Relaxed point defects in Lu2TiO5 (Ama2)

Each is one defect in a periodic cell, named by the atoms that it adds and removes. Nearby atoms may have rearranged, and its site needn't be the most stable one. Unless it was free, the lattice is the bulk crystal's, which may come from another functional.

O in place of one Ti atom (Lu20O51Ti9, charge -3, atomic moments summing to 0.9 μB), loosely relaxed in r2SCAN:
80
Lattice="10.3034 0 0 0 -10.738 0 0 -5.369 -10.0594" pbc="T T T"
O 6.143 -12.915 -10.051
Lu 9.598 -6.965 -10.053
Lu 4.465 -14.565 -10.044
Ti 7.756 -14.264 -9.97
O 4.512 -8.719 -10.049
O 0.623 -8.645 -10.048
O 7.744 -8.356 -10.05
Lu 5.7 -6.913 -10.033
O 9.095 -15.551 -9.896
O 3.948 -5.79 -9.913
O 1.418 -5.874 -9.584
O 0.947 -13.857 -8.059
O 4.246 -13.842 -8.053
O 7.745 -13.65 -8.078
Lu 9.614 -12.248 -8.058
Ti 2.589 -12.611 -8.023
Lu 5.875 -12.246 -8.048
O 1.286 -11.269 -8.031
O 3.893 -11.274 -8.011
Lu 0.74 -9.177 -8.047
Lu 4.427 -9.189 -8.038
O 6.136 -7.567 -8.016
O 9.33 -7.571 -8.003
O 6.429 -10.193 -7.906
O 9.043 -10.196 -7.936
Ti 7.732 -8.865 -7.898
O 2.588 -8.021 -7.718
O 2.586 -13.25 -6.072
O 6.108 -12.966 -6.072
O 9.37 -12.962 -6.078
O 6.433 -4.843 -6.054
Lu 0.714 -3.878 -6.07
Lu 4.459 -3.883 -6.074
O 7.737 -8.322 -5.997
Ti 2.59 -7.32 -6.015
Lu 5.872 -6.922 -6.001
Lu 9.604 -6.916 -5.996
O 1.273 -5.941 -6.024
O 3.901 -5.944 -5.997
O 9.046 -4.839 -6.024
Ti 7.737 -3.493 -5.973
O 0.834 -8.531 -5.949
O 4.34 -8.532 -5.944
Lu 9.592 -12.303 -4.05
O 1.269 -11.316 -4.063
O 0.83 -3.163 -4.093
O 4.336 -3.17 -4.102
O 7.729 -2.93 -4.131
Ti 2.589 -12.688 -4.027
Lu 5.879 -12.308 -4.039
O 3.904 -11.313 -4.036
O 6.441 -10.219 -3.954
O 9.049 -10.214 -3.956
Lu 0.719 -9.257 -3.982
Lu 4.467 -9.257 -3.975
O 2.593 -7.891 -3.976
O 6.141 -7.601 -3.981
O 9.344 -7.592 -3.985
Ti 7.743 -8.876 -3.896
O 2.595 -2.645 -2.32
O 3.907 -5.917 -2.06
O 4.248 -8.496 -1.995
O 0.93 -8.445 -2.017
O 7.762 -8.315 -1.993
Ti 2.592 -7.236 -2.031
Lu 5.88 -6.887 -1.993
Lu 9.615 -6.856 -2.006
O 1.296 -5.879 -2.04
O 6.43 -4.834 -2.04
O 9.042 -4.815 -2.011
Lu 0.739 -3.793 -1.995
Lu 4.43 -3.824 -2.003
O 6.127 -2.205 -2.014
O 9.269 -2.206 -2.041
Ti 7.722 -3.491 -1.834
O 1.08 -11.204 -0.906
O 6.472 -10.187 -0.036
Lu 0.741 -9.164 -0.023
O 2.591 -7.783 -0.008
O 9.418 -7.564 -0.009

Lu in place of one O atom (Lu21O49Ti10, charge +1), loosely relaxed in r2SCAN:
80
Lattice="10.3034 0 0 0 -10.738 0 0 -5.369 -10.0594" pbc="T T T"
O 0.906 -8.502 -10.058
Ti 7.686 -14.063 -9.974
O 7.708 -8.332 -10.034
Lu 5.805 -6.916 -9.973
Lu 9.624 -6.909 -9.98
O 1.259 -5.893 -9.952
O 3.895 -5.889 -9.98
Ti 2.567 -7.232 -9.936
O 0.932 -13.902 -8.055
O 4.172 -13.901 -8.055
O 2.572 -7.836 -8.064
O 7.701 -13.651 -8.02
Lu 5.82 -12.29 -8.03
Lu 9.587 -12.276 -8.036
O 1.25 -11.297 -7.997
O 3.862 -11.297 -8.023
O 6.391 -10.23 -8.025
O 9.038 -10.216 -8.013
Lu 0.709 -9.231 -8.031
Lu 4.419 -9.235 -8.024
Ti 7.712 -8.913 -8.004
O 6.061 -7.631 -8.023
O 9.366 -7.625 -8.026
Ti 2.553 -12.626 -7.906
O 6.031 -12.987 -6.059
O 9.387 -12.99 -6.059
O 7.718 -8.278 -6.064
Lu 5.845 -6.894 -6.05
Lu 9.593 -6.896 -6.052
O 9.034 -4.839 -6.052
O 2.561 -13.19 -6.037
O 0.923 -8.531 -6.028
O 4.212 -8.536 -6.019
O 1.263 -5.929 -5.991
O 3.871 -5.935 -5.989
O 6.394 -4.837 -6.017
Lu 0.703 -3.864 -6.035
Lu 4.42 -3.869 -6.038
Ti 7.714 -3.509 -5.981
Ti 2.564 -7.264 -5.927
Lu 5.795 -12.316 -4.084
Lu 9.616 -12.307 -4.091
Ti 7.722 -8.686 -4.054
O 7.705 -2.923 -4.085
O 1.249 -11.283 -4.031
O 3.857 -11.284 -4.008
Lu 0.7 -9.225 -4.02
Lu 4.438 -9.233 -4.012
O 2.559 -7.834 -4.027
O 6.079 -7.569 -4.016
O 9.367 -7.575 -4.025
O 0.902 -3.154 -4.007
O 4.21 -3.161 -4.004
Ti 2.555 -12.609 -3.936
O 6.403 -10.245 -3.844
O 9.018 -10.228 -3.81
Lu 7.697 -10.639 -2.013
O 0.901 -8.482 -2.026
O 4.214 -8.469 -2.028
O 7.699 -8.357 -2.015
Lu 5.82 -6.86 -2.011
Lu 9.597 -6.853 -2.01
O 1.253 -5.884 -1.995
O 3.861 -5.902 -1.967
O 9.043 -4.75 -1.99
O 6.336 -4.72 -1.979
Lu 4.336 -3.868 -2
Lu 0.711 -3.836 -1.997
O 2.55 -2.424 -2.018
O 9.182 -1.968 -2
O 6.326 -1.875 -1.991
Ti 2.549 -7.268 -1.942
Ti 7.701 -3.454 -1.893
O 9.005 -10.226 -0.263
O 2.557 -7.86 -0.073
Lu 0.694 -9.207 -0.012
Lu 4.392 -9.205 -0.014
O 6.044 -7.651 -0.003
O 9.381 -7.588 -0.008
O 4.243 -3.119 -0.004

Lu in place of one O atom (Lu21O49Ti10, charge +3), loosely relaxed in r2SCAN:
80
Lattice="10.3034 0 0 0 -10.738 0 0 -5.369 -10.0594" pbc="T T T"
O 6.369 -15.488 -10.054
Lu 0.809 -14.661 -10.056
Lu 4.343 -14.657 -10.054
Ti 7.709 -14.242 -10.051
O 7.741 -8.363 -10.054
Ti 2.584 -7.309 -9.974
O 1.285 -5.952 -10.017
O 3.896 -5.97 -10.032
O 6.46 -10.248 -8.281
O 9.009 -10.209 -8.246
O 0.902 -13.886 -8.072
O 4.218 -13.897 -8.068
O 7.692 -13.724 -8.086
O 2.58 -7.886 -8.11
Lu 5.796 -12.333 -8.043
Lu 9.665 -12.302 -7.99
O 1.268 -11.278 -7.955
Lu 0.727 -9.215 -8.044
Lu 4.433 -9.238 -8.05
O 6.119 -7.62 -8.03
O 9.319 -7.6 -8.028
Ti 2.575 -12.612 -7.915
O 3.891 -11.297 -7.941
Ti 7.724 -8.729 -7.848
Ti 7.702 -3.561 -6.199
O 2.563 -13.217 -6.072
O 6.099 -12.991 -6.056
O 6.387 -4.859 -6.105
O 9.031 -4.857 -6.092
O 9.319 -13.003 -6.036
O 0.928 -8.53 -6.027
O 4.211 -8.536 -6.032
O 7.711 -8.36 -6.039
Lu 5.822 -6.921 -5.998
Lu 9.608 -6.913 -6.001
O 1.261 -5.941 -5.97
O 3.871 -5.942 -5.965
Lu 0.707 -3.878 -6.034
Lu 4.409 -3.876 -6.03
Ti 2.568 -7.273 -5.886
Lu 5.82 -12.285 -4.067
Lu 9.609 -12.278 -4.062
O 1.263 -11.315 -3.969
O 3.868 -11.318 -3.989
O 6.392 -10.229 -3.973
O 9.032 -10.226 -4.002
Lu 0.705 -9.252 -4.016
Lu 4.417 -9.255 -4.019
O 2.567 -7.842 -4.011
O 6.1 -7.624 -4.006
O 9.319 -7.636 -4.026
O 0.92 -3.165 -4.028
O 4.22 -3.172 -4.019
O 7.713 -3.01 -4.029
Ti 2.568 -12.65 -3.908
Ti 7.705 -8.925 -3.864
Ti 7.726 -3.375 -2.219
Lu 9.666 -6.95 -2.069
O 0.899 -8.531 -1.991
O 4.229 -8.541 -1.993
O 7.692 -8.358 -1.98
Lu 5.8 -6.978 -2.015
O 1.271 -5.92 -2.017
O 3.889 -5.939 -2.023
Lu 0.719 -3.859 -2.011
Lu 4.442 -3.881 -2.001
O 2.578 -2.501 -2.012
O 6.13 -2.257 -2.042
O 9.307 -2.237 -2.039
Ti 2.575 -7.251 -1.925
O 6.458 -4.887 -1.792
O 9.011 -4.854 -1.835
O 9.112 -10.104 -0.025
O 2.572 -7.822 -0.033
O 9.061 -7.181 0
Lu 7.777 -5.28 -0.009
O 4.271 -3.151 -0.006
O 0.875 -3.136 -0.008
Lu 5.879 -1.544 -0.009
Lu 9.583 -1.527 -0.005

Lu in place of one O atom (Lu21O49Ti10, charge +5), loosely relaxed in r2SCAN:
80
Lattice="10.3034 0 0 0 -10.738 0 0 -5.369 -10.0594" pbc="T T T"
O 0.916 -8.484 -10.054
O 4.258 -8.483 -10.056
Lu 0.805 -14.62 -10.028
Lu 4.362 -14.624 -10.026
Lu 7.74 -10.803 -9.995
Lu 5.848 -6.885 -10.042
Lu 9.629 -6.888 -10.045
O 1.282 -5.92 -9.992
O 3.891 -5.924 -9.981
O 6.415 -12.736 -9.943
O 9.08 -12.739 -9.95
Ti 2.586 -7.279 -9.949
O 6.461 -10.226 -8.267
O 9.019 -10.229 -8.271
O 2.589 -7.866 -8.083
O 0.938 -13.869 -8.025
O 4.233 -13.866 -8.024
Lu 0.75 -9.197 -8.039
Lu 4.426 -9.199 -8.044
O 6.161 -7.614 -8.021
O 9.314 -7.615 -8.023
Ti 2.585 -12.644 -7.865
Lu 5.701 -12.247 -7.933
Lu 9.776 -12.249 -7.931
O 1.304 -11.258 -7.883
O 3.866 -11.258 -7.885
Ti 7.736 -8.733 -7.877
O 6.279 -13.064 -6.077
O 9.189 -13.07 -6.082
O 2.59 -13.238 -6.036
O 0.954 -8.55 -6.017
O 4.221 -8.547 -6.02
O 7.737 -8.411 -6.027
Lu 9.659 -6.95 -5.983
Lu 5.82 -6.945 -5.981
O 1.29 -5.962 -6.01
O 3.885 -5.958 -5.978
Lu 0.75 -3.921 -6.006
Lu 4.431 -3.92 -6.007
Ti 2.588 -7.297 -5.89
O 6.41 -4.898 -5.933
O 9.078 -4.902 -5.874
Ti 7.742 -3.676 -5.632
Lu 5.84 -12.308 -4.052
Lu 9.643 -12.311 -4.054
O 6.416 -10.254 -4.084
O 9.06 -10.258 -4.082
Ti 7.74 -8.979 -4.084
O 1.276 -11.342 -3.972
O 3.9 -11.338 -3.966
Lu 0.746 -9.268 -4
Lu 4.43 -9.264 -4.002
O 2.588 -7.86 -3.991
O 9.365 -7.655 -4.017
O 6.115 -7.647 -4.011
O 0.908 -3.183 -4.018
O 4.272 -3.182 -4.019
Ti 2.589 -12.655 -3.893
O 7.736 -3.067 -3.892
O 7.742 -8.418 -2.087
Lu 5.79 -6.959 -2.057
Lu 9.696 -6.958 -2.068
O 0.906 -8.534 -1.969
O 4.269 -8.532 -1.97
O 1.281 -5.933 -2.027
O 3.899 -5.935 -2.015
Lu 0.731 -3.87 -1.988
Lu 4.437 -3.868 -1.989
Ti 7.736 -3.368 -1.951
O 2.585 -2.509 -2.02
O 6.141 -2.239 -2.007
O 9.335 -2.239 -2.01
Ti 2.588 -7.26 -1.926
O 6.462 -4.884 -1.691
O 9.014 -4.888 -1.688
Ti 7.734 -8.93 -0.334
O 6.38 -10.12 -0.029
O 9.088 -10.121 -0.008
O 2.586 -7.813 -0.01
O 7.738 -3.012 0.001

Lu in place of one O atom (Lu21O49Ti10, charge +2, atomic moments summing to 0.9 μB), loosely relaxed in r2SCAN:
80
Lattice="10.3034 0 0 0 -10.738 0 0 -5.369 -10.0594" pbc="T T T"
O 6.037 -13.03 -10.058
O 7.714 -8.331 -10.043
Lu 5.802 -6.911 -9.979
Lu 9.646 -6.923 -9.978
O 1.264 -5.892 -9.951
O 3.894 -5.887 -9.977
Ti 7.675 -14.063 -9.937
Ti 2.572 -7.226 -9.93
O 0.933 -13.899 -8.056
O 2.575 -7.831 -8.076
O 4.167 -13.896 -8.049
O 7.698 -13.66 -8.04
Lu 5.811 -12.284 -8.028
Lu 9.593 -12.273 -8.037
O 1.25 -11.297 -7.989
O 3.857 -11.293 -8.02
O 6.395 -10.224 -8.04
O 9.034 -10.213 -8.03
Lu 0.712 -9.232 -8.027
Lu 4.419 -9.232 -8.027
Ti 7.713 -8.914 -8.01
O 6.073 -7.621 -8.03
O 9.36 -7.628 -8.027
Ti 2.551 -12.624 -7.901
O 6.044 -12.99 -6.063
O 9.37 -12.997 -6.068
O 7.711 -8.306 -6.066
Lu 5.833 -6.896 -6.053
Lu 9.595 -6.9 -6.051
O 2.559 -13.186 -6.028
O 0.926 -8.529 -6.027
O 4.207 -8.532 -6.023
O 1.259 -5.933 -5.994
O 3.867 -5.932 -5.988
O 6.391 -4.837 -6.008
O 9.028 -4.841 -6.037
Lu 0.704 -3.871 -6.04
Lu 4.414 -3.868 -6.033
Ti 7.709 -3.523 -5.955
Ti 2.563 -7.26 -5.917
Lu 5.795 -12.308 -4.092
Lu 9.634 -12.311 -4.103
Ti 7.713 -8.675 -4.088
O 7.71 -2.919 -4.076
O 1.259 -11.282 -4.038
O 3.86 -11.283 -4.03
Lu 0.696 -9.223 -4.016
Lu 4.439 -9.227 -4.011
O 2.558 -7.835 -4.023
O 6.078 -7.568 -4.022
O 9.356 -7.58 -4.027
O 0.903 -3.151 -4.013
O 4.222 -3.152 -4.001
Ti 2.56 -12.601 -3.944
O 6.409 -10.238 -3.812
O 9.016 -10.234 -3.791
Lu 7.73 -10.676 -2.034
O 0.893 -8.479 -2.024
O 4.215 -8.467 -2.026
O 7.691 -8.375 -1.994
Lu 5.828 -6.869 -2.012
Lu 9.591 -6.863 -2.013
O 1.249 -5.889 -1.997
O 3.862 -5.907 -1.963
O 6.347 -4.708 -1.972
O 9.043 -4.736 -1.988
Lu 4.332 -3.876 -2.001
Lu 0.733 -3.842 -2.003
O 2.556 -2.422 -2.028
O 9.172 -1.94 -2.004
O 6.354 -1.847 -1.995
Ti 2.547 -7.268 -1.941
Ti 7.712 -3.454 -1.894
O 8.965 -10.246 -0.247
O 2.547 -7.86 -0.071
Lu 0.684 -9.205 -0.014
Lu 4.369 -9.195 -0.011
O 9.368 -7.604 -0.006
O 0.918 -3.132 -0.001
O 4.251 -3.109 -0.01

Lu in place of one O atom (Lu21O49Ti10, charge +4, atomic moments summing to 0.6 μB), loosely relaxed in r2SCAN:
80
Lattice="10.3034 0 0 0 -10.738 0 0 -5.369 -10.0594" pbc="T T T"
Lu 0.806 -14.628 -10.032
Lu 4.376 -14.629 -10.03
O 6.367 -12.697 -9.99
O 9.112 -12.692 -9.992
Lu 7.734 -10.788 -10.018
O 0.91 -8.493 -10.044
O 4.263 -8.494 -10.045
Lu 5.864 -6.892 -10.039
Lu 9.614 -6.89 -10.04
O 1.282 -5.93 -9.986
O 3.894 -5.931 -9.982
Ti 2.587 -7.286 -9.943
O 6.462 -10.244 -8.262
O 9.015 -10.244 -8.266
O 2.587 -7.879 -8.08
O 0.946 -13.887 -8.029
O 4.23 -13.887 -8.028
Lu 0.743 -9.222 -8.035
Lu 4.432 -9.221 -8.035
O 6.158 -7.63 -8.021
O 9.319 -7.631 -8.023
Ti 2.588 -12.643 -7.864
Lu 5.741 -12.293 -7.935
Lu 9.74 -12.293 -7.934
O 1.29 -11.281 -7.898
O 3.886 -11.282 -7.897
Ti 7.737 -8.755 -7.871
O 2.587 -13.228 -6.033
O 6.183 -13.034 -6.024
O 9.293 -13.035 -6.025
O 0.95 -8.554 -6.02
O 4.224 -8.553 -6.02
O 7.739 -8.415 -6.025
Lu 5.825 -6.937 -5.994
Lu 9.652 -6.937 -5.997
O 1.289 -5.962 -5.994
O 3.884 -5.961 -5.982
O 6.399 -4.896 -5.954
Lu 0.74 -3.911 -5.999
Lu 4.434 -3.91 -5.999
Ti 2.587 -7.297 -5.892
O 9.079 -4.897 -5.944
Ti 7.739 -3.64 -5.775
Lu 5.84 -12.299 -4.031
Lu 9.639 -12.301 -4.031
O 1.281 -11.334 -3.952
O 6.421 -10.245 -4.04
O 9.058 -10.246 -4.038
Lu 0.743 -9.266 -4.003
Lu 4.435 -9.263 -4.002
Ti 7.74 -8.958 -4.032
O 2.587 -7.862 -3.999
O 9.37 -7.652 -4.03
O 6.11 -7.65 -4.027
O 0.926 -3.184 -4.001
O 4.25 -3.181 -4.002
Ti 2.588 -12.656 -3.877
O 3.894 -11.331 -3.949
O 7.738 -3.019 -3.93
O 7.741 -8.361 -2.061
Lu 5.791 -6.958 -2.067
Lu 9.689 -6.957 -2.072
O 0.914 -8.537 -1.975
O 4.261 -8.537 -1.974
O 1.283 -5.932 -2.015
O 3.893 -5.933 -2.012
Lu 0.73 -3.874 -1.98
Lu 4.44 -3.873 -1.981
Ti 7.736 -3.366 -2.026
O 2.585 -2.504 -1.996
O 6.133 -2.247 -1.996
O 9.342 -2.248 -1.996
Ti 2.588 -7.261 -1.918
O 6.462 -4.881 -1.724
O 9.012 -4.883 -1.722
Ti 7.738 -8.918 -0.248
O 6.381 -10.13 -0.025
O 9.101 -10.126 -0.021
O 2.589 -7.821 -0.016
O 7.739 -3.022 -0.002

Ti in place of one O atom (Lu20O49Ti11, charge +2, atomic moments summing to 1.8 μB), loosely relaxed in r2SCAN:
80
Lattice="10.3034 0 0 0 -10.738 0 0 -5.369 -10.0594" pbc="T T T"
Lu 4.286 -14.649 -10.051
O 9.399 -13.002 -10.057
O 6.318 -15.438 -10.047
Ti 7.765 -14.279 -10.01
Ti 2.557 -7.304 -9.97
O 1.264 -5.95 -10.012
O 3.864 -5.952 -10.039
O 9.012 -10.266 -8.465
O 6.434 -10.227 -8.378
O 0.957 -13.905 -8.052
O 4.24 -13.871 -8.077
O 7.688 -13.704 -8.111
Lu 5.85 -12.305 -8.087
Lu 9.625 -12.317 -8.05
Lu 0.716 -9.245 -8.053
Lu 4.431 -9.22 -8.057
O 2.566 -7.886 -8.094
O 3.898 -11.287 -7.967
O 6.093 -7.587 -8.038
O 9.358 -7.647 -8.037
Ti 2.575 -12.61 -7.905
O 1.255 -11.298 -7.914
Ti 7.705 -8.716 -7.935
O 6.096 -12.955 -6.081
O 9.342 -12.991 -6.059
O 9.03 -4.858 -6.061
Ti 7.714 -3.539 -6.058
O 2.582 -13.206 -6.05
O 0.922 -8.544 -6.04
O 4.232 -8.535 -6.032
O 7.711 -8.324 -6.018
Lu 5.841 -6.917 -5.99
Lu 9.597 -6.931 -6.003
O 1.258 -5.948 -5.984
O 3.871 -5.933 -6.008
O 6.399 -4.844 -6.047
Lu 0.709 -3.881 -6.039
Lu 4.432 -3.862 -6.047
Ti 2.571 -7.269 -5.912
Lu 5.828 -12.273 -4.074
Lu 9.601 -12.292 -4.062
O 7.71 -2.987 -4.071
O 1.258 -11.321 -3.989
O 3.868 -11.3 -3.971
O 6.395 -10.208 -4.001
O 9.031 -10.225 -4.005
Lu 0.709 -9.249 -4.024
Lu 4.428 -9.224 -4.003
O 2.581 -7.837 -4.035
O 6.094 -7.584 -3.976
O 9.348 -7.622 -4.005
O 0.916 -3.179 -4.03
O 4.233 -3.169 -4.03
Ti 2.57 -12.642 -3.927
Ti 7.713 -8.902 -3.905
O 1.259 -5.939 -2.059
Ti 7.703 -3.363 -2.114
O 0.946 -8.55 -2.014
O 4.25 -8.515 -1.977
O 7.697 -8.347 -1.979
Lu 9.623 -6.96 -2.008
Lu 5.856 -6.948 -1.959
O 3.898 -5.93 -2
Lu 0.712 -3.886 -2.013
Lu 4.431 -3.864 -2.003
O 2.564 -2.509 -2.029
O 9.351 -2.282 -2.04
O 6.099 -2.222 -2.042
Ti 2.575 -7.25 -1.931
O 6.431 -4.862 -1.702
O 9.012 -4.905 -1.612
O 9.035 -10.259 -0.027
Lu 0.716 -9.245 0.001
O 2.544 -7.806 -0.036
Ti 7.709 -4.958 -0.002
O 0.932 -3.171 -0.011
O 4.249 -3.122 -0.008
O 7.68 -2.926 -0.006
Lu 9.619 -1.574 -0.01
Lu 5.843 -1.483 -0.013

Ti in place of one O atom (Lu20O49Ti11, charge +4), loosely relaxed in r2SCAN:
80
Lattice="10.3034 0 0 0 -10.738 0 0 -5.369 -10.0594" pbc="T T T"
O 6.386 -15.507 -10.055
Lu 0.909 -14.696 -10.057
Lu 4.348 -14.682 -10.057
Ti 7.755 -10.581 -10.057
O 7.752 -8.405 -10.052
Ti 7.714 -14.26 -10.047
Ti 2.591 -7.35 -9.983
O 1.292 -5.985 -10.023
O 3.891 -5.985 -10.036
O 6.511 -10.292 -8.495
O 8.982 -10.193 -8.396
O 0.864 -13.86 -8.107
O 4.247 -13.892 -8.09
O 7.69 -13.735 -8.107
Lu 5.814 -12.337 -8.066
O 2.589 -7.924 -8.115
Lu 9.623 -12.289 -8.029
O 1.252 -11.274 -7.971
Lu 0.732 -9.21 -8.048
Lu 4.433 -9.242 -8.049
O 6.117 -7.661 -8.04
O 9.319 -7.587 -8.034
Ti 2.573 -12.594 -7.94
O 3.907 -11.297 -7.935
Ti 7.752 -8.722 -7.902
Ti 7.706 -3.572 -6.184
O 2.563 -13.22 -6.098
O 6.117 -12.973 -6.068
O 9.305 -12.969 -6.061
O 7.725 -8.397 -6.071
O 6.393 -4.862 -6.109
O 9.038 -4.848 -6.098
Lu 0.708 -3.864 -6.059
Lu 4.415 -3.878 -6.05
O 0.918 -8.525 -6.018
O 4.222 -8.543 -6.022
Lu 5.835 -6.932 -5.999
Lu 9.606 -6.908 -5.985
O 3.88 -5.95 -5.974
O 1.268 -5.936 -5.979
Ti 2.572 -7.265 -5.87
Lu 5.834 -12.305 -4.062
Lu 9.612 -12.278 -4.072
O 1.27 -11.31 -3.953
O 3.881 -11.328 -3.977
O 6.4 -10.235 -3.965
O 9.04 -10.219 -3.992
Lu 4.429 -9.259 -4.002
Lu 0.702 -9.237 -3.993
O 2.568 -7.837 -3.984
O 6.125 -7.606 -3.993
O 9.299 -7.602 -3.996
O 0.911 -3.16 -4.038
O 4.231 -3.179 -4.03
O 7.729 -3.055 -4.003
Ti 2.573 -12.649 -3.919
Ti 7.709 -8.935 -3.86
Ti 7.753 -3.365 -2.167
O 3.908 -5.937 -2.05
O 0.865 -8.501 -1.958
O 4.259 -8.533 -1.977
O 7.693 -8.373 -1.954
Lu 5.825 -6.978 -1.992
Lu 9.622 -6.928 -2.026
O 1.257 -5.915 -2
Lu 0.715 -3.854 -2.011
Lu 4.451 -3.882 -2.004
O 2.586 -2.541 -2.014
O 6.132 -2.294 -2.028
O 9.303 -2.22 -2.032
Ti 2.576 -7.229 -1.939
O 8.98 -4.834 -1.685
O 6.51 -4.925 -1.565
O 9.161 -10.029 -0.014
O 2.601 -7.812 -0.03
O 8.759 -6.936 0.001
O 4.262 -3.161 -0.008
O 0.873 -3.125 -0.01
Lu 5.862 -1.561 -0.006
Lu 9.596 -1.505 -0.005

Ti in place of one O atom (Lu20O49Ti11, charge +6), loosely relaxed in r2SCAN:
80
Lattice="10.3034 0 0 0 -10.738 0 0 -5.369 -10.0594" pbc="T T T"
O 6.364 -15.5 -9.954
Ti 4.712 -14.618 -9.958
O 2.567 -13.063 -9.997
O 6.24 -13.034 -9.978
O 1.083 -8.49 -9.989
O 4.232 -8.375 -9.993
O 7.782 -8.213 -10.021
Lu 5.914 -6.868 -10.005
Lu 9.661 -6.894 -10.033
Lu 0.683 -14.553 -9.927
O 9.218 -12.997 -9.923
Ti 2.594 -7.344 -9.774
O 4.347 -13.96 -8.228
Ti 2.599 -12.535 -8.172
O 1.323 -11.209 -8.053
O 6.478 -10.135 -8.053
O 0.99 -13.791 -7.986
Lu 5.854 -12.149 -8.041
Lu 9.715 -12.139 -7.962
O 3.957 -11.259 -8.009
O 9.099 -10.123 -7.973
Lu 4.516 -9.151 -7.96
Ti 7.784 -8.804 -7.994
O 2.631 -7.704 -7.981
O 6.142 -7.549 -7.99
O 9.443 -7.544 -7.998
Lu 0.75 -9.133 -7.935
O 6.314 -13.001 -6.127
Lu 4.534 -3.83 -6.1
O 2.697 -13.119 -6.043
O 9.283 -12.971 -6.044
O 4.256 -8.468 -5.964
O 1.054 -8.444 -5.959
O 7.795 -8.267 -5.991
Lu 5.917 -6.861 -5.962
Lu 9.668 -6.855 -5.965
O 3.956 -5.862 -5.985
Lu 0.753 -3.829 -6.019
O 1.331 -5.862 -5.892
O 9.106 -4.804 -5.903
Ti 2.649 -7.157 -5.794
O 6.461 -4.814 -5.788
Ti 7.784 -3.558 -5.573
Ti 2.666 -12.695 -4.195
Ti 7.795 -8.89 -4.156
O 6.482 -10.188 -4.148
O 9.116 -10.182 -4.097
O 4.273 -3.091 -4.056
Lu 5.922 -12.24 -4.015
Lu 9.688 -12.226 -3.981
Lu 0.719 -9.139 -4.001
Lu 4.588 -9.121 -3.987
O 1.066 -3.08 -4.027
O 2.689 -7.755 -3.885
O 6.146 -7.566 -3.926
O 9.448 -7.566 -3.927
O 1.395 -11.223 -3.773
O 7.787 -2.907 -3.846
O 3.943 -11.21 -3.731
O 7.779 -8.375 -2.049
Lu 0.807 -3.805 -1.988
Lu 4.486 -3.766 -1.981
O 2.662 -2.3 -1.976
O 6.109 -2.188 -1.975
O 9.505 -2.231 -1.977
Lu 2.681 -10.75 -1.938
O 1.31 -8.883 -1.914
Ti 2.614 -7.2 -1.896
Lu 5.9 -6.836 -1.937
Lu 9.541 -6.797 -1.949
O 1.239 -6.007 -1.917
O 3.945 -5.929 -1.922
O 6.465 -4.793 -1.851
O 9.106 -4.775 -1.929
Ti 7.77 -3.465 -1.833
O 4.264 -8.769 -1.733
Ti 7.799 -8.912 -0.326
O 9.05 -10.228 -0.056
O 1.383 -0.494 -0.126
O 3.946 -0.246 -0.065

Ti in place of one O atom (Lu20O49Ti11, charge +3, atomic moments summing to 1 μB), loosely relaxed in r2SCAN:
80
Lattice="10.3034 0 0 0 -10.738 0 0 -5.369 -10.0594" pbc="T T T"
O 9.036 -15.633 -10.054
Lu 4.268 -14.653 -10.052
O 6.308 -15.424 -10.043
Ti 7.776 -14.3 -9.987
Ti 2.557 -7.304 -9.979
O 3.867 -5.955 -10.035
O 1.263 -5.947 -10.016
O 8.99 -10.239 -8.521
O 6.469 -10.195 -8.374
O 0.948 -13.885 -8.057
O 4.246 -13.849 -8.085
O 7.684 -13.687 -8.12
Lu 5.851 -12.291 -8.083
Lu 0.718 -9.236 -8.06
Lu 4.429 -9.21 -8.06
O 2.566 -7.892 -8.099
Lu 9.625 -12.309 -8.05
O 3.9 -11.27 -7.977
O 6.143 -7.563 -8.033
O 9.313 -7.648 -8.036
Ti 2.572 -12.594 -7.905
O 1.247 -11.283 -7.911
Ti 7.682 -8.719 -7.867
O 2.582 -13.198 -6.055
O 9.331 -12.986 -6.057
O 6.104 -12.943 -6.084
O 7.701 -8.41 -6.061
O 9.028 -4.854 -6.062
Lu 4.429 -3.852 -6.054
O 0.91 -8.536 -6.045
O 4.245 -8.524 -6.036
Lu 5.827 -6.901 -5.976
Lu 9.602 -6.925 -6.003
O 1.252 -5.949 -5.991
O 3.87 -5.927 -6.012
O 6.395 -4.835 -6.038
Lu 0.711 -3.877 -6.045
Ti 7.714 -3.539 -6.041
Ti 2.57 -7.267 -5.915
Lu 5.823 -12.274 -4.077
Lu 9.603 -12.303 -4.056
O 7.705 -3.006 -4.054
O 1.256 -11.327 -4.002
O 3.864 -11.299 -3.978
O 6.389 -10.215 -3.968
Lu 0.708 -9.261 -4.033
Lu 4.428 -9.228 -4.006
O 2.58 -7.844 -4.044
O 6.13 -7.586 -3.979
O 9.307 -7.638 -4.02
O 0.914 -3.181 -4.032
O 4.237 -3.165 -4.032
Ti 2.571 -12.641 -3.937
O 9.032 -10.24 -3.948
Ti 7.713 -8.931 -3.813
O 1.265 -5.94 -2.082
Ti 7.689 -3.34 -2.093
O 0.945 -8.556 -2.023
O 4.258 -8.51 -1.979
Lu 9.652 -6.978 -2.03
Lu 5.844 -6.945 -1.976
O 3.901 -5.926 -2.011
Lu 0.722 -3.889 -2.017
Lu 4.427 -3.86 -2.005
O 2.565 -2.518 -2.026
O 9.336 -2.294 -2.031
O 6.113 -2.212 -2.037
O 7.691 -8.365 -1.949
Ti 2.578 -7.249 -1.941
O 6.439 -4.864 -1.69
O 9.023 -4.933 -1.609
Ti 7.765 -4.999 -0.072
Lu 0.719 -9.239 -0.001
O 2.539 -7.8 -0.047
O 9.38 -7.611 -0.006
O 0.928 -3.165 -0.014
O 4.265 -3.112 -0.008
O 7.678 -2.983 -0.014
Lu 9.625 -1.582 -0.005
Lu 5.844 -1.474 -0.01
